Relaxed structures from a DFT study of BHF adsorbed on W(110)

They can include metastable forms and reference structures, such as a clean host or a free molecule. Learned potentials proposed many of the starting structures, and made any amorphous part.

A slab (BFHW64), relaxed in rev-vdW-DF2 with the first 32 atoms held:
67
Lattice="10.9878 0 0 -3.6626 10.3594 0 0 0 22.5" pbc="T T F"
W 0 0 6
W 2.747 0 6
W 5.494 0 6
W 8.241 0 6
W -0.916 2.59 6
W 1.831 2.59 6
W 4.578 2.59 6
W 7.325 2.59 6
W -1.831 5.18 6
W 0.916 5.18 6
W 3.663 5.18 6
W 6.41 5.18 6
W -2.747 7.769 6
W 0 7.769 6
W 2.747 7.769 6
W 5.494 7.769 6
W 0.916 1.295 8.243
W 3.663 1.295 8.243
W 6.41 1.295 8.243
W 9.156 1.295 8.243
W 0 3.885 8.243
W 2.747 3.885 8.243
W 5.494 3.885 8.243
W 8.241 3.885 8.243
W -0.916 6.475 8.243
W 1.831 6.475 8.243
W 4.578 6.475 8.243
W 7.325 6.475 8.243
W -1.831 9.064 8.243
W 0.916 9.064 8.243
W 3.663 9.064 8.243
W 6.41 9.064 8.243
W 2.741 0.005 10.494
W -0.909 2.585 10.494
W 1.84 2.603 10.464
W 4.585 2.588 10.49
W 7.331 2.584 10.492
W 0.912 5.185 10.49
W 3.662 5.178 10.494
W 6.411 5.176 10.491
W 9.156 5.178 10.488
W -0.008 7.773 10.492
W 2.744 7.769 10.491
W 5.489 7.763 10.482
W 8.239 7.768 10.496
W 1.83 10.358 10.488
W 4.577 10.357 10.496
W 7.321 10.353 10.48
W 3.674 1.288 12.648
W -0.011 3.893 12.648
W 2.75 3.889 12.637
W 0.916 1.295 12.703
W 6.415 1.292 12.66
W 9.146 1.272 12.686
W 5.499 3.885 12.656
W 8.248 3.866 12.657
W -0.92 6.479 12.66
W 1.831 6.479 12.656
W 4.587 6.487 12.655
W 7.334 6.466 12.661
W -1.849 9.047 12.687
W 6.389 9.036 12.677
W 0.896 9.065 12.657
W 3.651 9.07 12.661
B 0.044 0.068 14.309
H 0.819 1.167 14.518
F 7.067 10.001 15.552

A slab (BFHW64), relaxed in rev-vdW-DF2 with the first 32 atoms held:
67
Lattice="10.9878 0 0 -3.6626 10.3594 0 0 0 22.5" pbc="T T F"
W 0 0 6
W 2.747 0 6
W 5.494 0 6
W 8.241 0 6
W -0.916 2.59 6
W 1.831 2.59 6
W 4.578 2.59 6
W 7.325 2.59 6
W -1.831 5.18 6
W 0.916 5.18 6
W 3.663 5.18 6
W 6.41 5.18 6
W -2.747 7.769 6
W 0 7.769 6
W 2.747 7.769 6
W 5.494 7.769 6
W 0.916 1.295 8.243
W 3.663 1.295 8.243
W 6.41 1.295 8.243
W 9.156 1.295 8.243
W 0 3.885 8.243
W 2.747 3.885 8.243
W 5.494 3.885 8.243
W 8.241 3.885 8.243
W -0.916 6.475 8.243
W 1.831 6.475 8.243
W 4.578 6.475 8.243
W 7.325 6.475 8.243
W -1.831 9.064 8.243
W 0.916 9.064 8.243
W 3.663 9.064 8.243
W 6.41 9.064 8.243
W 0.001 0 10.493
W 5.491 0.003 10.486
W 8.242 -0.001 10.494
W 1.825 2.579 10.478
W 4.569 2.597 10.499
W 7.322 2.591 10.487
W 10.06 2.59 10.482
W -1.829 5.179 10.487
W 0.928 5.171 10.496
W 3.671 5.189 10.477
W 6.416 5.176 10.49
W -2.746 7.769 10.491
W 0.002 7.767 10.487
W 2.743 7.781 10.482
W 5.494 7.768 10.493
W -0.91 10.355 10.49
W 0.928 1.274 12.647
W 9.162 1.306 12.649
W 4.602 6.47 12.647
W 3.654 9.056 12.649
W 3.673 1.281 12.662
W 6.414 1.292 12.656
W -0.019 3.873 12.662
W 2.763 3.874 12.747
W 5.51 3.88 12.662
W 8.239 3.888 12.661
W -0.912 6.472 12.659
W 1.836 6.497 12.661
W 7.331 6.476 12.657
W -1.83 9.059 12.657
W 0.912 9.066 12.661
W 6.405 9.068 12.666
B 1.59 4.699 14.368
H 2.715 3.909 14.568
F 1.133 5.026 15.579
